Relaxed structures from a DFT study of an adatom of Sb on free-standing monolayer 1T-HfSe2

They can include metastable forms and reference structures, such as a clean host or a free molecule. Learned potentials proposed many of the starting structures, and made any amorphous part.

A slab (Hf36SbSe72, charge +2, net moment 1 μB), relaxed in HSE06:
109
Lattice="22.623 0 0 -11.3115 19.5921 0 0 0 19" pbc="T T F"
Se 0 10.881 7.25
Se 1.888 14.152 7.249
Se 1.875 1.08 7.305
Se 5.7 1.128 7.278
Se 9.431 1.105 7.304
Se 13.19 1.106 7.299
Se 16.93 1.127 7.279
Se 20.749 1.081 7.311
Se -0.001 4.303 7.32
Se 3.828 4.37 7.271
Se 7.563 4.365 7.316
Se 11.312 4.363 7.325
Se 15.064 4.364 7.316
Se 18.799 4.368 7.277
Se -1.892 7.608 7.27
Se 1.891 7.609 7.269
Se 5.676 7.616 7.295
Se 9.436 7.614 7.323
Se 13.189 7.614 7.324
Se 16.949 7.616 7.298
Se -3.781 10.88 7.268
Se 3.779 10.879 7.265
Se 7.555 10.87 7.296
Se 11.312 10.862 7.318
Se 15.07 10.872 7.302
Se 9.442 14.095 7.279
Se 13.184 14.093 7.284
Se -5.672 14.153 7.281
Se -1.89 14.153 7.252
Se 5.67 14.151 7.27
Se -7.588 17.44 7.337
Se -3.78 17.428 7.281
Se -0.002 17.428 7.269
Se 3.779 17.427 7.27
Se 7.588 17.441 7.329
Se 11.313 17.427 7.316
Hf 0.001 0.003 8.788
Hf 3.887 0.076 8.784
Hf 18.741 0.072 8.791
Hf 2.004 3.327 8.776
Hf 20.621 3.327 8.785
Hf 0 6.547 8.823
Hf 3.784 6.577 8.846
Hf -5.65 9.798 8.844
Hf -1.879 9.807 8.81
Hf 1.88 9.808 8.812
Hf 5.651 9.799 8.838
Hf 7.508 13.026 8.849
Hf -3.758 13.062 8.814
Hf 0 13.062 8.807
Hf 3.759 13.062 8.81
Hf 9.433 16.191 8.791
Hf 13.188 16.187 8.794
Hf -5.643 16.32 8.838
Hf -1.879 16.317 8.816
Hf 1.88 16.317 8.809
Hf 5.643 16.319 8.825
Hf 0.001 19.587 8.846
Hf 5.729 3.31 8.89
Hf 9.449 3.271 8.89
Hf 13.176 3.271 8.888
Hf 16.895 3.307 8.892
Hf 7.558 6.547 8.886
Hf 11.312 6.53 8.902
Hf 15.066 6.546 8.887
Hf -3.784 6.576 8.851
Hf 9.42 9.773 8.887
Hf 13.203 9.773 8.888
Hf -7.508 13.024 8.862
Hf 11.31 12.974 8.896
Hf -3.722 19.582 8.862
Hf 3.724 19.581 8.851
Se 3.779 2.185 10.398
Se 7.551 2.169 10.434
Se 11.313 2.159 10.437
Se 15.073 2.165 10.431
Se 18.846 2.183 10.404
Se -1.893 5.441 10.384
Se 1.895 5.44 10.379
Se 9.425 5.442 10.45
Se 13.199 5.441 10.449
Se 5.65 5.458 10.428
Se 16.973 5.456 10.43
Se -3.756 8.721 10.401
Se 0 8.707 10.377
Se 3.758 8.721 10.398
Se 7.524 8.717 10.433
Se 11.311 8.709 10.449
Se 15.098 8.716 10.436
Se -5.635 11.975 10.406
Se -1.88 11.975 10.372
Se 1.882 11.976 10.371
Se 5.637 11.977 10.398
Se 9.409 11.968 10.432
Se 13.21 11.967 10.435
Se -7.548 15.23 10.396
Se -3.769 15.237 10.384
Se 0.002 15.233 10.372
Se 3.77 15.238 10.376
Se 7.545 15.229 10.386
Se 11.311 15.225 10.409
Se -5.656 18.516 10.392
Se -1.877 18.485 10.408
Se 1.881 18.484 10.402
Se 5.652 18.511 10.386
Se 0.007 2.335 10.462
Se -9.293 18.429 10.471
Se 9.296 18.423 10.471
Sb -11.302 19.59 11.751

A slab (Hf36SbSe72, net moment 1 μB), relaxed in HSE06:
109
Lattice="22.623 0 0 -11.3115 19.5921 0 0 0 19" pbc="T T F"
Se -1.898 14.151 6.947
Se 5.65 1.12 7.021
Se 9.416 1.093 6.974
Se 13.201 1.085 6.965
Se 16.993 1.074 7.022
Se 0 4.322 7.041
Se 3.751 4.333 7.05
Se 7.519 4.349 7.005
Se 15.093 4.34 6.978
Se 18.869 4.328 7.018
Se 11.304 4.353 6.973
Se -1.882 7.601 6.974
Se 1.873 7.603 6.985
Se 5.647 7.611 6.989
Se 9.417 7.617 6.982
Se 13.187 7.615 6.973
Se 16.965 7.607 6.963
Se -3.778 10.881 6.95
Se -0.005 10.878 6.95
Se 3.765 10.882 6.963
Se 7.538 10.886 6.99
Se 11.298 10.895 7.006
Se 15.066 10.881 6.974
Se 1.884 14.149 6.952
Se 13.16 14.127 7.022
Se -5.68 14.164 6.987
Se 5.659 14.159 6.989
Se -3.801 17.418 6.987
Se -0.006 17.413 6.952
Se 3.784 17.411 6.978
Se 7.565 17.42 7.048
Se 9.429 14.168 7.054
Se -7.609 17.446 7.121
Se 1.763 1.015 7.283
Se 20.864 1.006 7.256
Se 11.307 17.545 7.285
Hf 9.433 3.265 8.542
Hf 13.197 3.259 8.524
Hf 7.539 6.54 8.546
Hf 11.313 6.523 8.537
Hf 15.083 6.523 8.522
Hf 18.858 6.517 8.537
Hf -1.892 9.791 8.511
Hf 1.873 9.795 8.519
Hf 5.64 9.798 8.527
Hf 9.411 9.782 8.547
Hf 13.195 9.78 8.541
Hf 16.97 9.776 8.509
Hf -3.773 13.057 8.508
Hf -0.005 13.058 8.502
Hf 3.76 13.062 8.521
Hf -1.888 16.321 8.509
Hf 1.88 16.325 8.514
Hf 0.013 19.589 8.511
Hf 3.779 19.584 8.54
Hf 18.86 0.007 8.624
Hf 3.85 0.09 8.586
Hf 20.73 3.245 8.617
Hf 1.876 3.276 8.639
Hf 5.67 3.305 8.614
Hf 16.963 3.261 8.569
Hf -0.015 6.523 8.564
Hf 3.75 6.54 8.553
Hf 11.278 13.018 8.617
Hf 15.098 13.027 8.558
Hf 7.518 13.063 8.556
Hf 13.153 16.202 8.587
Hf -5.663 16.324 8.582
Hf 5.649 16.333 8.57
Hf 9.407 16.319 8.647
Hf -3.739 19.585 8.558
Hf -11.305 19.582 9.158
Se 7.567 2.176 10.118
Se 11.316 2.167 10.084
Se 15.059 2.172 10.1
Se 9.428 5.442 10.097
Se 13.196 5.436 10.084
Se -1.91 5.495 10.134
Se 1.888 5.502 10.149
Se 5.655 5.474 10.132
Se 16.955 5.455 10.098
Se -3.776 8.719 10.076
Se -0.011 8.73 10.086
Se 3.757 8.727 10.093
Se 7.525 8.709 10.103
Se 11.306 8.695 10.097
Se 15.087 8.698 10.083
Se 9.393 11.945 10.134
Se 13.206 11.939 10.119
Se -5.638 11.951 10.084
Se -1.889 11.973 10.063
Se 1.867 11.976 10.071
Se 5.626 11.963 10.095
Se -7.514 15.17 10.135
Se -3.753 15.221 10.088
Se -0.009 15.231 10.064
Se 3.739 15.226 10.089
Se -5.59 18.504 10.134
Se -1.865 18.489 10.084
Se 1.866 18.493 10.079
Se 5.591 18.489 10.14
Se 3.803 2.197 10.201
Se 18.809 2.197 10.176
Se 7.484 15.194 10.154
Se 11.307 15.188 10.205
Se -0.018 2.434 10.316
Se -9.123 18.32 10.31
Se 9.193 18.382 10.322
Sb -10.739 19.263 12.053

A slab (Hf36SbSe72, net moment 3 μB), relaxed in HSE06:
109
Lattice="22.623 0 0 -11.3115 19.5921 0 0 0 19" pbc="T T F"
Se 16.965 1.09 6.248
Se 20.74 1.09 6.248
Se 5.655 14.147 6.248
Se 9.427 14.147 6.248
Se 3.768 17.416 6.248
Se 7.541 17.415 6.243
Se 11.314 17.416 6.248
Se 1.885 1.088 6.251
Se 5.656 1.089 6.252
Se 9.426 1.089 6.252
Se 13.197 1.088 6.252
Se 0.001 4.354 6.252
Se 3.771 4.354 6.252
Se 7.541 4.354 6.253
Se 11.311 4.354 6.253
Se 15.081 4.354 6.252
Se 18.852 4.355 6.251
Se -1.885 7.619 6.252
Se 1.885 7.619 6.252
Se 5.656 7.619 6.252
Se 9.426 7.619 6.252
Se 13.197 7.619 6.253
Se 16.967 7.619 6.253
Se -3.771 10.884 6.253
Se 0 10.884 6.252
Se 3.77 10.884 6.251
Se 7.541 10.885 6.251
Se 11.312 10.884 6.252
Se 15.082 10.884 6.252
Se -5.656 14.15 6.252
Se -1.886 14.15 6.252
Se 1.884 14.149 6.251
Se 13.197 14.149 6.251
Se -7.54 17.415 6.252
Se -3.771 17.415 6.252
Se -0.001 17.415 6.252
Hf -0.001 0 7.808
Hf 3.77 0 7.809
Hf 7.541 0 7.81
Hf 11.312 0 7.809
Hf 15.083 0 7.808
Hf 18.852 0 7.8
Hf -1.886 3.265 7.808
Hf 1.885 3.265 7.809
Hf 5.656 3.265 7.81
Hf 9.426 3.265 7.81
Hf 13.197 3.265 7.809
Hf 16.968 3.265 7.808
Hf -3.771 6.531 7.81
Hf 0 6.531 7.81
Hf 3.77 6.531 7.81
Hf 7.541 6.531 7.81
Hf 11.311 6.531 7.81
Hf 15.082 6.531 7.81
Hf -5.656 9.796 7.81
Hf -1.885 9.796 7.81
Hf 1.885 9.796 7.81
Hf 5.656 9.797 7.809
Hf 9.426 9.796 7.809
Hf 13.196 9.796 7.81
Hf -7.541 13.061 7.81
Hf -3.771 13.062 7.81
Hf 0 13.061 7.81
Hf 3.771 13.062 7.807
Hf 7.541 13.063 7.808
Hf 11.311 13.062 7.807
Hf -9.427 16.326 7.808
Hf -5.656 16.327 7.81
Hf -1.885 16.327 7.81
Hf 1.886 16.327 7.807
Hf 5.656 16.327 7.8
Hf 9.426 16.327 7.8
Se -0.001 2.176 9.366
Se 3.77 2.177 9.367
Se 7.541 2.177 9.367
Se 11.312 2.177 9.367
Se 15.083 2.176 9.366
Se 18.853 2.174 9.363
Se -1.885 5.441 9.366
Se 1.885 5.442 9.367
Se 5.656 5.442 9.367
Se 9.426 5.442 9.367
Se 13.197 5.442 9.367
Se 16.967 5.441 9.367
Se -3.771 8.707 9.367
Se 0 8.708 9.367
Se 3.771 8.708 9.367
Se 7.541 8.708 9.367
Se 11.311 8.708 9.367
Se 15.082 8.708 9.367
Se -5.656 11.973 9.367
Se -1.885 11.973 9.367
Se 1.886 11.974 9.366
Se 5.656 11.974 9.366
Se 9.426 11.974 9.366
Se 13.196 11.974 9.366
Se -7.542 15.239 9.366
Se -3.771 15.238 9.367
Se 0.001 15.239 9.366
Se 3.773 15.24 9.363
Se 7.541 15.244 9.362
Se 11.309 15.24 9.363
Se -9.428 18.503 9.366
Se -5.656 18.504 9.367
Se -1.885 18.504 9.367
Se 1.886 18.503 9.366
Se 5.661 18.501 9.362
Se 9.421 18.501 9.362
Sb 7.567 17.417 12.757

A slab (Hf36SbSe72, charge -1), relaxed in r2SCAN+rVV10:
109
Lattice="22.5286 0 0 -11.2643 19.5103 0 0 0 19" pbc="T T F"
Se 15.002 4.326 7.149
Se 16.888 7.604 7.143
Se 9.361 1.074 7.223
Se 13.152 1.055 7.188
Se 11.23 4.341 7.18
Se 18.756 4.336 7.206
Se 13.094 7.614 7.158
Se -3.724 10.837 7.19
Se 14.991 10.871 7.182
Se -5.642 14.12 7.228
Se -1.852 14.075 7.22
Se 0.021 17.32 7.218
Se 16.946 1.035 7.285
Se 7.461 4.342 7.303
Se -1.804 7.551 7.287
Se 9.321 7.608 7.257
Se 0.044 10.802 7.293
Se 7.464 10.859 7.341
Se 11.212 10.894 7.265
Se 1.907 14.064 7.281
Se 13.1 14.149 7.325
Se -3.771 17.348 7.262
Se 3.797 17.312 7.289
Se 5.554 1.064 7.402
Se 5.546 7.55 7.401
Se 3.742 10.811 7.36
Se 5.64 14.099 7.358
Se 9.369 14.172 7.408
Se -7.547 17.42 7.418
Se 7.553 17.355 7.439
Se 1.88 7.52 7.453
Se 20.758 1.01 7.565
Se 0.129 4.241 7.59
Se 3.579 4.236 7.642
Se 11.251 17.506 7.634
Se 1.796 1.118 7.818
Hf 13.114 3.256 8.705
Hf 11.251 6.505 8.737
Hf 14.999 6.513 8.678
Hf 18.744 6.528 8.747
Hf 13.13 9.766 8.739
Hf 16.878 9.768 8.702
Hf 7.538 0.005 8.848
Hf 11.271 0 8.751
Hf 15.017 0.002 8.799
Hf 9.367 3.249 8.783
Hf 16.849 3.256 8.759
Hf 20.551 3.292 8.816
Hf -1.884 9.74 8.803
Hf 9.372 9.759 8.834
Hf -7.519 13.023 8.787
Hf -3.756 12.993 8.754
Hf 0.001 12.992 8.814
Hf -5.624 16.238 8.848
Hf -1.874 16.25 8.768
Hf 1.88 16.251 8.812
Hf 5.615 3.268 8.917
Hf 7.499 6.504 8.872
Hf 1.864 9.722 8.937
Hf 5.612 9.738 8.918
Hf 3.753 12.997 8.893
Hf 7.502 13.017 8.919
Hf 11.252 13.016 8.89
Hf 5.638 16.272 8.928
Hf 18.773 0.034 8.989
Hf -0.031 6.453 8.996
Hf 13.12 16.265 8.955
Hf 3.728 6.448 9.058
Hf 9.394 16.292 9.06
Hf -7.443 19.492 9.099
Hf 0.016 0.053 9.479
Hf 1.83 3.095 9.564
Se 11.293 2.165 10.3
Se 14.964 2.195 10.307
Se 13.141 5.426 10.262
Se 16.828 5.455 10.276
Se -3.814 8.699 10.304
Se 11.287 8.655 10.322
Se 15.011 8.665 10.262
Se -5.619 11.893 10.3
Se -1.902 11.925 10.343
Se -3.713 15.139 10.344
Se -1.825 18.402 10.342
Se 1.855 18.435 10.341
Se 7.623 2.144 10.405
Se 18.609 2.247 10.431
Se 9.43 5.412 10.35
Se -2.049 5.532 10.428
Se 7.534 8.668 10.432
Se 1.846 11.943 10.432
Se 9.392 11.895 10.437
Se 13.168 11.886 10.357
Se -7.426 15.079 10.416
Se -0.009 15.172 10.352
Se 3.712 15.179 10.429
Se 5.702 5.42 10.514
Se -0.064 8.715 10.462
Se 3.752 8.705 10.524
Se 5.617 11.922 10.465
Se 7.46 15.149 10.525
Se 11.284 15.115 10.535
Se -5.483 18.349 10.485
Se 5.544 18.445 10.458
Se 4.12 2.123 10.727
Se 1.84 5.513 10.716
Se 9.231 18.397 10.712
Se -0.521 2.608 10.808
Se -9.086 18.122 10.751
Sb 1.224 1.018 11.857

A slab (Hf36SbSe72, charge -1, net moment 2 μB), relaxed in r2SCAN+rVV10:
109
Lattice="22.5286 0 0 -11.2643 19.5103 0 0 0 19" pbc="T T F"
Se 5.633 1.125 7.031
Se 9.382 1.099 6.997
Se 13.148 1.09 6.989
Se 16.921 1.08 7.044
Se 7.494 4.342 7.033
Se 11.26 4.343 7.001
Se 15.032 4.33 7.009
Se 18.791 4.319 7.044
Se -1.871 7.575 7.005
Se 1.87 7.579 7.017
Se 5.628 7.587 7.021
Se 9.381 7.592 7.009
Se 13.135 7.59 7
Se 16.896 7.581 6.989
Se -3.759 10.84 6.978
Se -0.002 10.837 6.982
Se 3.753 10.841 6.999
Se 7.509 10.844 7.021
Se 15.005 10.838 6.996
Se 11.253 10.852 7.032
Se -5.654 14.109 7.004
Se -1.887 14.098 6.969
Se 1.878 14.095 6.981
Se 5.637 14.103 7.015
Se 13.108 14.072 7.029
Se -0.002 17.349 6.978
Se 3.769 17.346 7.004
Se -3.78 17.355 7.005
Se 0.003 4.315 7.066
Se 3.741 4.327 7.071
Se 9.388 14.11 7.069
Se -7.568 17.379 7.129
Se 7.53 17.354 7.065
Se 1.771 1.029 7.278
Se 20.768 1.018 7.253
Se 11.26 17.465 7.277
Hf 11.274 0.009 8.536
Hf 16.895 9.745 8.536
Hf -1.886 9.759 8.541
Hf -3.761 13.012 8.531
Hf -0.007 13.012 8.53
Hf -1.884 16.264 8.531
Hf 1.87 16.266 8.54
Hf 7.539 0.004 8.578
Hf 15.025 0.002 8.565
Hf 18.779 0.014 8.639
Hf 3.842 0.099 8.599
Hf 20.642 3.243 8.639
Hf 5.648 3.297 8.637
Hf 9.392 3.262 8.568
Hf 13.139 3.256 8.552
Hf 16.892 3.256 8.596
Hf -3.752 6.5 8.565
Hf -0.012 6.503 8.594
Hf 3.744 6.519 8.586
Hf 7.512 6.519 8.581
Hf 11.263 6.506 8.567
Hf 15.015 6.506 8.552
Hf 9.376 9.748 8.58
Hf 13.137 9.748 8.567
Hf 1.869 9.761 8.553
Hf 5.623 9.762 8.565
Hf -7.497 12.981 8.577
Hf 3.747 13.013 8.552
Hf 7.492 13.011 8.585
Hf 11.235 12.973 8.635
Hf 13.101 16.137 8.598
Hf -5.643 16.266 8.595
Hf 5.627 16.271 8.593
Hf 1.877 3.271 8.658
Hf 9.371 16.252 8.656
Hf 0.004 -0.001 9.119
Se 7.533 2.175 10.144
Se 11.267 2.167 10.111
Se 14.997 2.171 10.126
Se 9.388 5.427 10.131
Se 13.14 5.422 10.118
Se 16.884 5.439 10.126
Se -3.762 8.692 10.105
Se -0.013 8.701 10.115
Se 3.741 8.699 10.128
Se 7.494 8.682 10.137
Se 11.26 8.669 10.13
Se 15.022 8.672 10.11
Se -5.618 11.913 10.11
Se -1.885 11.934 10.09
Se 1.858 11.936 10.104
Se 5.603 11.924 10.128
Se 13.148 11.901 10.143
Se -3.742 15.169 10.107
Se -0.012 15.178 10.09
Se 3.724 15.174 10.114
Se -1.86 18.421 10.111
Se 1.857 18.424 10.105
Se 3.785 2.193 10.222
Se 18.732 2.193 10.198
Se -1.901 5.476 10.164
Se 1.88 5.481 10.176
Se 5.631 5.455 10.167
Se 9.357 11.909 10.165
Se -7.485 15.119 10.153
Se 7.459 15.144 10.174
Se 11.259 15.139 10.219
Se -5.57 18.435 10.154
Se 5.572 18.421 10.164
Se -0.014 2.415 10.323
Se -9.091 18.257 10.302
Se 9.166 18.317 10.323
Sb -10.717 19.187 12.031

A slab (Hf36SbSe72, charge -1), relaxed in HSE06:
109
Lattice="22.623 0 0 -11.3115 19.5921 0 0 0 19" pbc="T T F"
Se 15.069 4.347 7.141
Se 16.964 7.64 7.136
Se 9.406 1.08 7.22
Se 13.213 1.06 7.187
Se 11.281 4.362 7.175
Se 18.843 4.356 7.202
Se 13.153 7.65 7.152
Se -3.731 10.887 7.187
Se 15.059 10.921 7.177
Se -1.851 14.136 7.222
Se -5.659 14.182 7.225
Se 0.028 17.393 7.221
Se 17.024 1.038 7.284
Se 7.497 4.365 7.302
Se -1.801 7.586 7.287
Se 9.363 7.645 7.258
Se 0.053 10.851 7.299
Se 7.498 10.909 7.348
Se 11.261 10.944 7.265
Se 1.922 14.125 7.288
Se 13.16 14.215 7.326
Se -3.78 17.423 7.26
Se 3.818 17.385 7.293
Se 5.579 1.071 7.403
Se 5.571 7.586 7.41
Se 3.762 10.86 7.371
Se 5.667 14.161 7.367
Se 9.412 14.236 7.414
Se 7.59 17.43 7.447
Se -7.575 17.501 7.419
Se 1.895 7.555 7.463
Se 20.855 1.012 7.572
Se 0.144 4.259 7.602
Se 11.302 17.589 7.647
Se 3.592 4.254 7.658
Se 1.804 1.131 7.832
Hf 13.175 3.272 8.701
Hf 16.927 3.272 8.75
Hf 11.303 6.535 8.734
Hf 15.067 6.543 8.671
Hf 18.83 6.558 8.739
Hf 13.191 9.811 8.735
Hf 16.955 9.813 8.696
Hf 7.571 0.007 8.844
Hf 11.323 0.002 8.752
Hf 15.085 0.005 8.8
Hf 9.41 3.265 8.779
Hf 20.652 3.304 8.815
Hf -1.886 9.784 8.803
Hf 9.417 9.804 8.837
Hf -7.545 13.084 8.783
Hf -3.767 13.052 8.753
Hf 0.006 13.05 8.821
Hf -5.644 16.311 8.845
Hf -1.877 16.322 8.77
Hf 1.893 16.322 8.819
Hf 5.641 3.281 8.921
Hf 7.534 6.533 8.874
Hf 1.877 9.765 8.948
Hf 5.64 9.781 8.928
Hf 3.773 13.054 8.904
Hf 7.539 13.075 8.928
Hf 11.306 13.075 8.891
Hf 5.667 16.344 8.937
Hf 18.86 0.038 8.993
Hf -0.025 6.481 9.005
Hf 13.18 16.345 8.96
Hf 3.747 6.475 9.072
Hf 9.441 16.365 9.069
Hf -7.475 19.578 9.109
Hf 0.028 0.065 9.508
Hf 1.841 3.105 9.592
Se 11.346 2.179 10.297
Se 15.033 2.21 10.303
Se 9.477 5.437 10.349
Se 13.202 5.452 10.257
Se 16.905 5.48 10.268
Se -3.828 8.736 10.299
Se 11.342 8.694 10.321
Se 15.08 8.703 10.256
Se -5.639 11.945 10.296
Se -1.908 11.978 10.346
Se -3.726 15.205 10.343
Se -1.829 18.484 10.342
Se 1.868 18.518 10.344
Se 7.663 2.156 10.403
Se 18.691 2.264 10.427
Se -2.058 5.554 10.425
Se 7.574 8.707 10.437
Se 9.44 11.948 10.442
Se 13.23 11.938 10.355
Se 1.857 11.997 10.442
Se -7.451 15.144 10.415
Se -0.006 15.24 10.357
Se 3.732 15.247 10.438
Se 5.735 5.444 10.521
Se 3.773 8.746 10.536
Se -0.064 8.755 10.469
Se 5.647 11.975 10.476
Se 7.496 15.216 10.534
Se 11.338 15.181 10.539
Se -5.5 18.428 10.485
Se 5.572 18.529 10.463
Se 4.153 2.13 10.735
Se 1.849 5.546 10.729
Se 9.271 18.478 10.722
Se -0.527 2.615 10.818
Se -9.118 18.203 10.757
Sb 1.243 1.058 11.864

A slab (Hf36SbSe72, charge -2, net moment 1 μB), relaxed in r2SCAN+rVV10:
109
Lattice="22.5286 0 0 -11.2643 19.5103 0 0 0 19" pbc="T T F"
Se 9.385 1.086 7.015
Se 13.147 1.087 7.015
Se 3.788 4.322 7.037
Se 7.505 4.325 7.033
Se 11.266 4.331 7.007
Se 15.027 4.325 7.035
Se 18.744 4.321 7.039
Se -1.872 7.565 7.008
Se 1.874 7.566 7.007
Se 5.64 7.581 6.993
Se 9.39 7.585 6.993
Se 13.142 7.585 6.994
Se 16.892 7.58 6.995
Se -3.755 10.838 6.982
Se 0.001 10.831 6.974
Se 3.757 10.838 6.981
Se 7.516 10.845 6.987
Se 15.015 10.845 6.987
Se 11.266 10.857 7.004
Se -5.638 14.108 6.998
Se -1.879 14.095 6.976
Se 1.881 14.095 6.976
Se 5.64 14.108 6.998
Se 9.395 14.121 7.035
Se 13.136 14.122 7.036
Se -3.765 17.346 7.016
Se 0.001 17.346 6.999
Se 3.767 17.346 7.016
Se 5.615 1.082 7.07
Se 16.916 1.082 7.071
Se 0.002 4.271 7.141
Se -7.527 17.365 7.068
Se 7.529 17.365 7.067
Se 1.777 1.029 7.281
Se 20.754 1.029 7.28
Se 11.265 17.484 7.252
Hf -1.875 9.756 8.538
Hf 1.878 9.756 8.537
Hf 5.643 9.765 8.538
Hf 9.39 9.756 8.549
Hf 13.142 9.756 8.549
Hf 16.888 9.766 8.539
Hf -3.753 13.004 8.54
Hf 0.001 13.006 8.532
Hf 3.755 13.004 8.54
Hf 16.853 3.25 8.64
Hf 2.006 3.287 8.61
Hf 5.68 3.25 8.638
Hf 9.402 3.252 8.579
Hf 13.13 3.252 8.581
Hf 20.527 3.287 8.61
Hf -3.771 6.536 8.585
Hf 0.002 6.501 8.603
Hf 3.774 6.536 8.584
Hf 7.521 6.509 8.568
Hf 11.266 6.507 8.564
Hf 15.011 6.509 8.569
Hf -7.509 13.017 8.561
Hf 7.511 13.016 8.561
Hf 11.266 13.006 8.59
Hf -5.636 16.255 8.593
Hf -1.876 16.255 8.552
Hf 1.878 16.255 8.553
Hf 5.637 16.254 8.592
Hf 9.399 16.26 8.636
Hf 13.13 16.262 8.637
Hf -3.745 19.5 8.586
Hf 0.001 19.506 8.565
Hf 3.748 19.5 8.587
Hf -7.492 19.506 8.667
Hf 7.495 19.506 8.666
Hf 0 0.012 9.117
Se 11.265 2.159 10.136
Se 9.395 5.425 10.134
Se 13.136 5.425 10.135
Se -3.758 8.699 10.116
Se 0.002 8.696 10.114
Se 3.761 8.699 10.115
Se 7.512 8.683 10.109
Se 11.266 8.677 10.115
Se 15.019 8.683 10.11
Se -5.619 11.916 10.109
Se -1.873 11.922 10.099
Se 1.875 11.922 10.098
Se 5.622 11.916 10.109
Se 9.379 11.911 10.125
Se 13.151 11.911 10.125
Se -3.736 15.158 10.114
Se 0.001 15.161 10.105
Se 3.739 15.158 10.114
Se -1.86 18.409 10.133
Se 1.863 18.408 10.133
Se 3.794 2.191 10.227
Se 7.541 2.159 10.166
Se 14.99 2.158 10.168
Se 18.739 2.19 10.228
Se 5.653 5.444 10.151
Se 16.879 5.444 10.153
Se -1.913 5.479 10.167
Se 1.917 5.479 10.166
Se -7.473 15.133 10.16
Se 7.475 15.133 10.159
Se 11.265 15.133 10.192
Se -5.575 18.404 10.182
Se 5.578 18.403 10.181
Se 0.003 2.518 10.315
Se -9.18 18.293 10.33
Se 9.182 18.292 10.329
Sb 0.008 0.629 12.026

A slab (Hf36SbSe72, charge +2, net moment 1 μB), relaxed in HSE06:
109
Lattice="22.623 0 0 -11.3115 19.5921 0 0 0 19" pbc="T T F"
Se 1.928 1.1 7.052
Se 5.724 1.139 7.102
Se 16.9 1.139 7.1
Se 20.695 1.1 7.052
Se 0 4.365 7.073
Se 3.807 4.367 7.104
Se 18.817 4.368 7.104
Se -1.894 7.63 7.089
Se 1.893 7.63 7.089
Se 5.673 7.614 7.119
Se 9.434 7.599 7.145
Se 13.189 7.599 7.145
Se 16.95 7.615 7.12
Se 11.312 10.834 7.114
Se -3.777 10.891 7.101
Se 0 10.899 7.093
Se 3.776 10.891 7.099
Se 7.547 10.86 7.111
Se 15.077 10.86 7.113
Se 9.433 14.059 7.056
Se 13.191 14.059 7.057
Se -5.661 14.161 7.103
Se -1.886 14.165 7.104
Se 1.886 14.165 7.102
Se 5.661 14.161 7.1
Se -3.773 17.44 7.133
Se 0 17.437 7.137
Se 3.773 17.44 7.132
Se 11.312 17.395 7.062
Se 9.434 1.105 7.161
Se 13.189 1.105 7.161
Se 7.563 4.359 7.154
Se 11.311 4.351 7.174
Se 15.06 4.359 7.154
Se -7.586 17.461 7.165
Se 7.587 17.461 7.163
Hf 0 0.068 8.454
Hf 9.443 16.164 8.544
Hf 13.18 16.164 8.545
Hf 3.918 0.12 8.587
Hf 18.705 0.12 8.586
Hf -1.908 3.325 8.617
Hf 1.908 3.325 8.617
Hf 0 6.562 8.633
Hf -1.88 9.813 8.65
Hf 1.88 9.813 8.649
Hf 7.599 -0.001 8.726
Hf 11.311 0.003 8.715
Hf 15.024 -0.001 8.725
Hf 5.697 3.336 8.719
Hf 9.439 3.277 8.745
Hf 13.184 3.277 8.745
Hf 16.926 3.336 8.719
Hf 7.552 6.547 8.71
Hf 11.312 6.524 8.733
Hf 15.071 6.547 8.711
Hf -3.769 6.563 8.658
Hf 3.769 6.563 8.658
Hf -5.642 9.791 8.666
Hf 5.642 9.791 8.664
Hf 9.417 9.764 8.697
Hf 13.206 9.764 8.698
Hf -7.504 13.015 8.663
Hf 7.504 13.015 8.661
Hf 11.312 12.953 8.673
Hf -3.76 13.066 8.655
Hf 0 13.067 8.662
Hf 3.76 13.066 8.652
Hf -5.652 16.323 8.667
Hf -1.883 16.319 8.673
Hf 1.883 16.319 8.671
Hf 5.652 16.323 8.665
Se 0 2.142 10.135
Se 3.752 2.186 10.208
Se 18.871 2.185 10.208
Se -1.873 5.439 10.202
Se 1.873 5.439 10.202
Se -3.757 8.715 10.224
Se 0 8.71 10.206
Se 3.758 8.716 10.223
Se -5.647 11.976 10.228
Se -1.886 11.98 10.217
Se 1.887 11.98 10.216
Se 5.647 11.976 10.226
Se 9.418 11.966 10.232
Se 13.204 11.966 10.233
Se -7.577 15.229 10.189
Se -3.785 15.242 10.228
Se 0.001 15.237 10.231
Se 3.786 15.242 10.225
Se 7.576 15.229 10.187
Se 11.311 15.213 10.176
Se -9.444 18.451 10.18
Se -5.688 18.527 10.219
Se 5.688 18.527 10.218
Se 9.444 18.451 10.18
Se 7.532 2.183 10.275
Se 11.312 2.17 10.294
Se 15.091 2.183 10.275
Se 5.635 5.468 10.261
Se 9.418 5.455 10.288
Se 13.205 5.455 10.289
Se 16.988 5.467 10.261
Se 7.525 8.718 10.255
Se 11.311 8.714 10.266
Se 15.098 8.718 10.256
Se -1.884 18.489 10.273
Se 1.885 18.488 10.272
Sb 11.311 18.761 11.948
